Relaxed crystal structures

ZrIr (Pnma), relaxed in r2SCAN:
{"group": "Pnma", "cell": {"a": 6.141, "b": 4.447, "c": 5.379}, "sites": [["Zr", "4c", 0.1746, 0.25, 0.1394], ["Ir", "4c", 0.0455, 0.25, 0.6707]]}

HfPt (Pnma), relaxed in r2SCAN:
{"group": "Pnma", "cell": {"a": 6.303, "b": 4.361, "c": 5.424}, "sites": [["Hf", "4c", 0.1764, 0.25, 0.1442], ["Pt", "4c", 0.045, 0.25, 0.6631]]}

YbPt (Pnma), relaxed in r2SCAN:
{"group": "Pnma", "cell": {"a": 7.158, "b": 4.333, "c": 5.603}, "sites": [["Yb", "4c", 0.1807, 0.25, 0.1364], ["Pt", "4c", 0.0412, 0.25, 0.6508]]}

HfCo (Pnma), relaxed in r2SCAN:
{"group": "Pnma", "cell": {"a": 5.891, "b": 4.211, "c": 5.003}, "sites": [["Hf", "4c", 0.1769, 0.25, 0.1391], ["Co", "4c", 0.0442, 0.25, 0.6582]]}

ScPt (Pm-3m), no spin, relaxed in r2SCAN:
{"group": "Pm-3m", "cell": {"a": 3.285}, "sites": [["Sc", "1a", 0, 0, 0], ["Pt", "1b", 0.5, 0.5, 0.5]]}

ScPt (Pnma), relaxed in r2SCAN:
{"group": "Pnma", "cell": {"a": 6.361, "b": 4.422, "c": 5.263}, "sites": [["Sc", "4c", 0.1814, 0.25, 0.1454], ["Pt", "4c", 0.0418, 0.25, 0.6623]]}

LuAu (Pnma), relaxed in r2SCAN:
{"group": "Pnma", "cell": {"a": 6.966, "b": 4.628, "c": 5.531}, "sites": [["Lu", "4c", 0.1869, 0.25, 0.1533], ["Au", "4c", 0.0407, 0.25, 0.6612]]}

LuPd (Pnma), no spin, relaxed in r2SCAN:
{"group": "Pnma", "cell": {"a": 6.746, "b": 4.527, "c": 5.436}, "sites": [["Lu", "4c", 0.1833, 0.25, 0.1449], ["Pd", "4c", 0.0402, 0.25, 0.6557]]}
